Relaxed surfaces of CaFe2As2 (I4/mmm)

Miller indices refer to the conventional cell with roughly a = 4.0 Å, c = 11.7 Å. A slab's termination, or an adsorbate's site, needn't be the most stable one. Unless it was free, the lattice is the bulk crystal's, which may come from another functional.

A (001) slab (8 As, 4 Ca and 8 Fe atoms), relaxed in RPBE:
20
Lattice="5.6389 0 0 0 5.509 0 0 0 26.8958" pbc="T T F"
Ca 0 0 8.089
As 0 2.755 9.022
As 2.82 0 9.071
Fe 1.421 1.396 10.48
Fe 4.218 1.397 10.48
Fe 1.421 4.113 10.48
Fe 4.218 4.112 10.48
As 0 0 11.837
As 2.819 2.755 11.868
Ca 0 2.755 13.41
Ca 2.819 0 13.485
As 0 0 15.027
As 2.819 2.755 15.059
Fe 1.398 1.357 16.415
Fe 4.241 1.358 16.415
Fe 1.398 4.152 16.415
Fe 4.241 4.151 16.415
As 0 2.755 17.824
As 2.82 0 17.874
Ca 2.82 2.755 18.807

A (001) slab with H added as an adsorbate (8 As, 4 Ca, 8 Fe and 1 H atoms, net moment 0.1 μB), relaxed in RPBE with the first 13 atoms held:
21
Lattice="0 5.509 0 -5.6389 0 0 0 0 26.8958" pbc="T T F"
Ca 0 0 6.839
As -2.819 0 7.821
As 0 2.755 7.772
Fe -4.218 1.396 9.23
Fe -1.421 1.397 9.23
Fe -4.218 4.113 9.23
Fe -1.421 4.112 9.23
As 0 0 10.587
As -2.82 2.755 10.618
Ca -2.82 0 12.235
Ca 0 2.755 12.16
As 0 0 13.777
As -2.82 2.755 13.809
Fe -1.342 1.412 15.145
Fe -1.342 4.097 15.145
Fe -4.176 1.279 15.262
Fe -4.176 4.23 15.262
H -4.847 0 16.128
As -5.569 2.755 16.615
As -2.558 0 16.691
Ca -2.727 2.755 17.599

A (001) slab with CO added as an adsorbate (8 As, 1 C, 4 Ca, 8 Fe and 1 O atoms), relaxed in RPBE with the first 13 atoms held:
22
Lattice="0 5.509 0 -5.6389 0 0 0 0 26.8958" pbc="T T F"
Ca 0 0 6.839
As -2.819 0 7.821
As 0 2.755 7.772
Fe -4.218 1.396 9.23
Fe -1.421 1.397 9.23
Fe -4.218 4.113 9.23
Fe -1.421 4.112 9.23
As 0 0 10.587
As -2.82 2.755 10.618
Ca -2.82 0 12.235
Ca 0 2.755 12.16
As 0 0 13.777
As -2.82 2.755 13.809
Fe -4.244 1.364 15.164
Fe -1.4 1.36 15.158
Fe -4.24 4.148 15.166
Fe -1.4 4.148 15.165
As -0.003 2.757 16.561
As -2.821 5.508 16.599
Ca -2.824 2.758 17.621
C -4.122 4.035 19.526
O -4.772 4.679 20.223

A (001) slab with CO added as an adsorbate (8 As, 1 C, 4 Ca, 8 Fe and 1 O atoms, net moment 0.1 μB), relaxed in RPBE with the first 13 atoms held:
22
Lattice="0 5.509 0 -5.6389 0 0 0 0 26.8958" pbc="T T F"
Ca 0 0 6.839
As -2.819 0 7.821
As 0 2.755 7.772
Fe -4.218 1.396 9.23
Fe -1.421 1.397 9.23
Fe -4.218 4.113 9.23
Fe -1.421 4.112 9.23
As 0 0 10.587
As -2.82 2.755 10.618
Ca -2.82 0 12.235
Ca 0 2.755 12.16
As 0 0 13.777
As -2.82 2.755 13.809
Fe -4.242 1.362 15.164
Fe -1.399 1.36 15.163
Fe -4.241 4.148 15.165
Fe -1.4 4.149 15.164
As -2.821 0.001 16.606
As -0.003 2.755 16.565
Ca -2.823 2.756 17.651
C -3.327 3.105 20.283
O -3.619 3.295 21.378
